Relaxed structures: I4/mmm In(101) on Pm-3m PrB6(111)

3 cells of In(101) on 1 of PrB6(111), with [13-1] along [10-1]; the film is strained by +2.1% and +1.5% in the plane and −2.9% along its normal. The learned potential PET-MAD placed the film on the substrate, for up to three pairs of terminations. DFT then relaxed up to 6 Å on each side of the interface, with the rest of the substrate held and the rest of the film rigid, and the same atoms of each slab alone.

The interface (B30In15Pr5), relaxed in r2SCAN+rVV10:
50
Lattice="5.8479 0 0 -2.9239 5.0644 0 0 0 38.4" pbc="T T F"
B 0.807 0.465 7.679
B 5.043 0.464 7.685
B 2.927 4.136 7.681
Pr -0.007 3.375 8.091
B 2.065 1.194 8.418
B 3.784 1.193 8.418
B 2.924 2.679 8.413
B 2.923 0.69 9.899
B 2.056 2.191 9.896
B 3.789 2.19 9.898
Pr 2.926 5.059 10.455
B -0.88 2.872 10.874
B 0.877 2.871 10.873
B -0.003 4.393 10.875
B 0.001 2.368 12.316
B -0.875 3.882 12.316
B 0.873 3.881 12.315
Pr 2.924 1.688 12.829
B 0.003 1.014 13.281
B -2.048 4.556 13.281
B 2.045 4.558 13.281
B 0.882 0.501 14.714
B 4.972 0.512 14.71
B 2.919 4.05 14.714
Pr 0.004 3.372 15.234
B 2.053 1.172 15.682
B 3.805 1.19 15.679
B 2.916 2.699 15.683
B 2.942 0.671 17.129
B 2.045 2.175 17.134
B 3.795 2.201 17.134
Pr 2.913 5.062 17.514
B -0.855 2.93 18.007
B 0.812 2.851 18.006
B 0.049 4.333 17.997
In 0.944 5.013 20.344
In 0.988 1.672 20.362
In 3.868 3.29 20.355
In 0.03 3.413 22.956
In 0.064 0.031 23.089
In 2.967 1.722 23.098
In 2.022 0.079 25.683
In -0.902 1.767 25.683
In 2.022 3.455 25.683
In 3.983 0.055 28.235
In 1.059 1.744 28.235
In -1.865 3.432 28.235
In 0.096 0.053 30.884
In 3.019 1.741 30.884
In 0.096 3.43 30.884

The strained slab of I4/mmm In(101) alone (In15), relaxed in r2SCAN+rVV10:
15
Lattice="5.8479 0 0 -2.9239 5.0644 0 0 0 24" pbc="T T F"
In 3.931 0.033 6.79
In 1.007 1.72 6.786
In -1.916 3.411 6.791
In 0.014 0.023 9.468
In 2.937 1.71 9.467
In 0.015 3.397 9.467
In 1.989 0.033 11.998
In -0.935 1.721 11.998
In 1.989 3.409 11.998
In 3.95 0.009 14.549
In 1.026 1.697 14.549
In -1.898 3.385 14.549
In 0.062 0.007 17.198
In 2.986 1.695 17.198
In 0.062 3.383 17.198
